Relaxed structures: Im-3m Na(110) on P63/mmc Ta2AlC(0001)

5 cells of Na(110) on 8 of Ta2AlC(0001), with [1-10] along [11-20]; the film is strained by +3.7% and +1.6% in the plane and −1.7% along its normal. The learned potential PET-MAD placed the film on the substrate, for up to three pairs of terminations. DFT then relaxed up to 6 Å on each side of the interface, with the rest of the substrate held and the rest of the film rigid, and the same atoms of each slab alone.

The interface (Al16C16Na20Ta32), relaxed in r2SCAN+rVV10:
84
Lattice="-6.1357 0 0 3.0678 -10.6273 0 0 0 38.4" pbc="T T F"
Al -3.068 -8.861 7.539
Al 0 -8.861 7.539
Al -1.534 -6.205 7.539
Al 1.534 -6.205 7.539
Al -3.068 -3.548 7.539
Al 0 -3.548 7.539
Al -4.601 -0.891 7.539
Al -1.534 -0.891 7.539
Ta -1.535 -9.741 9.764
Ta 1.532 -9.741 9.764
Ta -3.069 -7.084 9.764
Ta -0.002 -7.084 9.764
Ta -4.603 -4.427 9.764
Ta -1.535 -4.427 9.764
Ta -3.069 -1.77 9.764
Ta -0.002 -1.77 9.764
C -1.533 -7.971 11.016
C 1.535 -7.971 11.016
C -3.067 -5.314 11.016
C 0.001 -5.314 11.016
C -4.601 -2.657 11.016
C -1.533 -2.657 11.016
C -6.135 0 11.016
C -3.067 0 11.016
Ta -3.068 -8.856 12.284
Ta 0 -8.856 12.284
Ta -1.534 -6.199 12.284
Ta 1.534 -6.199 12.284
Ta -3.068 -3.542 12.284
Ta 0 -3.542 12.284
Ta -4.602 -0.886 12.284
Ta -1.534 -0.886 12.284
Al -1.534 -9.742 14.503
Al 1.534 -9.742 14.503
Al -3.068 -7.085 14.503
Al 0 -7.085 14.503
Al -4.602 -4.428 14.503
Al -1.534 -4.428 14.503
Al -3.068 -1.771 14.503
Al 0 -1.771 14.503
Ta -3.061 -8.854 16.728
Ta 0.004 -8.853 16.732
Ta -1.527 -6.197 16.727
Ta 1.538 -6.197 16.728
Ta -3.063 -3.538 16.731
Ta 0.006 -3.541 16.726
Ta -4.593 -0.881 16.731
Ta -1.531 -0.882 16.727
C 0.002 -10.621 17.994
C -1.534 -7.97 17.993
C 1.534 -7.968 17.992
C -3.066 -5.304 17.99
C 0.005 -5.318 17.988
C -4.596 -2.652 17.993
C -1.541 -2.658 17.989
C -6.13 -0.001 17.987
Ta -1.541 -9.742 19.23
Ta 1.544 -9.743 19.208
Ta -3.077 -7.071 19.197
Ta -0.01 -7.093 19.226
Ta -4.608 -4.422 19.217
Ta -1.526 -4.434 19.213
Ta -3.074 -1.757 19.23
Ta -0.014 -1.782 19.193
Na 0.34 -9.837 22.097
Na -2.653 -7.884 22.123
Na 0.34 -5.55 22.076
Na -2.736 -3.446 22.066
Na -5.68 -1.186 22.138
Na 0.179 -7.714 25.136
Na -2.89 -5.592 25.109
Na 0.178 -3.448 25.128
Na -2.89 -1.333 25.142
Na -2.892 -9.839 25.205
Na 0.171 -9.836 28.206
Na -2.896 -7.711 28.206
Na 0.171 -5.585 28.206
Na -2.896 -3.46 28.206
Na 0.171 -1.334 28.206
Na -2.896 -9.832 31.112
Na 0.172 -7.707 31.112
Na -2.896 -5.581 31.112
Na 0.172 -3.456 31.112
Na -2.896 -1.33 31.112

The strained slab of Im-3m Na(110) alone (Na20), relaxed in r2SCAN+rVV10:
20
Lattice="-6.1357 0 0 3.0678 -10.6273 0 0 0 22.4" pbc="T T F"
Na 0.165 -9.839 6.866
Na -2.894 -7.713 6.858
Na 0.169 -5.587 6.872
Na -2.9 -3.464 6.857
Na 0.175 -1.339 6.855
Na -2.916 -9.839 9.718
Na 0.152 -7.713 9.727
Na -2.914 -5.586 9.72
Na 0.158 -3.455 9.726
Na -2.917 -1.343 9.723
Na 0.16 -9.835 12.639
Na -2.907 -7.71 12.639
Na 0.16 -5.584 12.639
Na -2.907 -3.459 12.639
Na 0.16 -1.333 12.639
Na -2.907 -9.831 15.545
Na 0.161 -7.706 15.545
Na -2.907 -5.58 15.545
Na 0.161 -3.455 15.545
Na -2.907 -1.329 15.545

The interface (Al16C16Na20Ta32), relaxed in r2SCAN+rVV10:
84
Lattice="-6.1357 0 0 3.0678 -10.6273 0 0 0 38.4" pbc="T T F"
Ta -3.064 -8.855 7.628
Ta 0.004 -8.855 7.628
Ta -1.53 -6.198 7.628
Ta 1.538 -6.198 7.628
Ta -3.063 -3.541 7.628
Ta 0.004 -3.541 7.628
Ta -4.597 -0.884 7.628
Ta -1.53 -0.884 7.628
C -1.529 -7.97 8.909
C 1.539 -7.97 8.909
C -3.062 -5.313 8.909
C 0.005 -5.313 8.909
C -4.596 -2.656 8.909
C -1.528 -2.656 8.909
C -6.13 0 8.909
C -3.062 0 8.909
Ta -1.53 -9.741 10.17
Ta 1.538 -9.741 10.17
Ta -3.064 -7.084 10.17
Ta 0.004 -7.084 10.17
Ta -4.598 -4.427 10.17
Ta -1.53 -4.427 10.17
Ta -3.064 -1.77 10.17
Ta 0.004 -1.77 10.17
Al -3.068 -8.856 12.377
Al 0 -8.856 12.377
Al -1.534 -6.199 12.377
Al 1.534 -6.199 12.377
Al -3.068 -3.542 12.377
Al 0 -3.542 12.377
Al -4.602 -0.886 12.377
Al -1.534 -0.886 12.377
Ta -1.534 -9.742 14.605
Ta 1.528 -9.739 14.605
Ta -3.07 -7.08 14.607
Ta -0.002 -7.086 14.604
Ta -4.602 -4.425 14.607
Ta -1.54 -4.429 14.604
Ta -3.075 -1.77 14.608
Ta 0 -1.771 14.605
C -0.01 -10.624 15.872
C 3.064 -10.625 15.859
C -1.524 -7.971 15.864
C 1.535 -7.965 15.868
C -3.071 -5.307 15.876
C -0.009 -5.316 15.858
C -4.597 -2.65 15.877
C -1.531 -2.658 15.857
Ta -3.054 -8.854 17.093
Ta 0.012 -8.853 17.129
Ta -1.54 -6.203 17.117
Ta 1.516 -6.189 17.109
Ta -3.052 -3.53 17.126
Ta 0.004 -3.549 17.102
Ta -4.62 -0.875 17.132
Ta -1.542 -0.889 17.093
Al 1.711 -9.818 19.318
Al -3.221 -7.091 19.313
Al -4.51 -4.351 19.349
Al -0.158 -1.902 19.34
Al -1.51 -9.648 19.405
Al -0.035 -7.107 19.414
Al -1.461 -4.537 19.382
Al -3.126 -1.634 19.38
Na 0.596 -9.246 22.078
Na -2.243 -7.313 22.145
Na 0.639 -5.269 22.102
Na -2.394 -3.089 22.057
Na -5.367 -0.756 22.053
Na 0.664 -3.004 25.015
Na -2.404 -0.869 25.018
Na -2.405 -9.384 25.098
Na 0.669 -7.265 25.109
Na -2.404 -5.142 25.072
Na 0.652 -9.383 28.081
Na -2.416 -7.258 28.081
Na 0.652 -5.133 28.081
Na -2.416 -3.007 28.081
Na -5.484 -0.882 28.081
Na -2.416 -9.379 30.987
Na 0.652 -7.254 30.987
Na -2.416 -5.128 30.987
Na 0.652 -3.003 30.987
Na -2.416 -0.878 30.987
